Relaxed point defects in V2AlC (P63/mmc)

Each is one defect in a periodic cell, named by the atoms that it adds and removes. Nearby atoms may have rearranged, and its site needn't be the most stable one. Unless it was free, the lattice is the bulk crystal's, which may come from another functional.

One C vacancy (Al24C23V48), relaxed in r2SCAN:
95
Lattice="-8.6558 -4.9974 0 8.6558 -4.9974 0 0 0 13.1165" pbc="T T T"
C -1.437 -7.507 0
C 1.437 -7.507 0
C -5.783 -4.997 0
C -2.885 -4.997 0
C 0 -4.997 0
C 2.885 -4.997 0
C 5.783 -4.997 0
C -4.328 -2.499 0
C -1.437 -2.488 0
C 1.437 -2.488 0
C 4.328 -2.499 0
V 0 -8.35 1.135
V -4.336 -5.83 1.119
V -1.439 -5.838 1.119
V 1.439 -5.838 1.119
V 4.336 -5.83 1.119
V -5.785 -3.34 1.12
V -2.88 -3.325 1.119
V 0 -3.315 1.12
V 2.88 -3.325 1.119
V 5.785 -3.34 1.12
V -1.425 -0.823 1.135
V 1.425 -0.823 1.135
Al -2.887 -6.668 3.276
Al 0 -6.684 3.274
Al 2.887 -6.668 3.276
Al -7.219 -4.168 3.29
Al -4.331 -4.16 3.276
Al -1.437 -4.164 3.276
Al 1.437 -4.164 3.276
Al 4.331 -4.16 3.276
Al 7.219 -4.168 3.29
Al -2.867 -1.655 3.274
Al 0 -1.659 3.29
Al 2.867 -1.655 3.274
V 0 -8.327 5.434
V -4.327 -5.83 5.432
V -1.443 -5.83 5.432
V 1.443 -5.83 5.432
V 4.327 -5.83 5.432
V -5.767 -3.33 5.437
V -2.885 -3.332 5.432
V 0 -3.335 5.437
V 2.885 -3.332 5.432
V 5.767 -3.33 5.437
V -1.444 -0.834 5.434
V 1.444 -0.834 5.434
C -1.443 -7.495 6.558
C 1.443 -7.495 6.558
C -5.769 -4.997 6.558
C -2.885 -4.997 6.558
C 0 -4.997 6.558
C 2.885 -4.997 6.558
C 5.769 -4.997 6.558
C -4.328 -2.499 6.558
C -1.443 -2.5 6.558
C 1.443 -2.5 6.558
C 4.328 -2.499 6.558
C 0 0 6.558
V -2.885 -6.663 7.685
V 0 -6.66 7.68
V 2.885 -6.663 7.685
V -7.211 -4.163 7.682
V -4.327 -4.165 7.685
V -1.443 -4.165 7.685
V 1.443 -4.165 7.685
V 4.327 -4.165 7.685
V 7.211 -4.163 7.682
V -2.888 -1.668 7.68
V 0 -1.668 7.682
V 2.888 -1.668 7.68
Al 0 -8.336 9.826
Al -4.331 -5.835 9.84
Al -1.437 -5.831 9.84
Al 1.437 -5.831 9.84
Al 4.331 -5.835 9.84
Al -5.788 -3.342 9.842
Al -2.887 -3.327 9.84
Al 0 -3.311 9.842
Al 2.887 -3.327 9.84
Al 5.788 -3.342 9.842
Al -1.437 -0.829 9.826
Al 1.437 -0.829 9.826
V -2.88 -6.67 11.997
V 0 -6.68 11.997
V 2.88 -6.67 11.997
V -7.231 -4.175 11.982
V -4.336 -4.165 11.997
V -1.439 -4.157 11.997
V 1.439 -4.157 11.997
V 4.336 -4.165 11.997
V 7.231 -4.175 11.982
V -2.871 -1.657 11.997
V 2.871 -1.657 11.997
V 0 -1.645 11.982
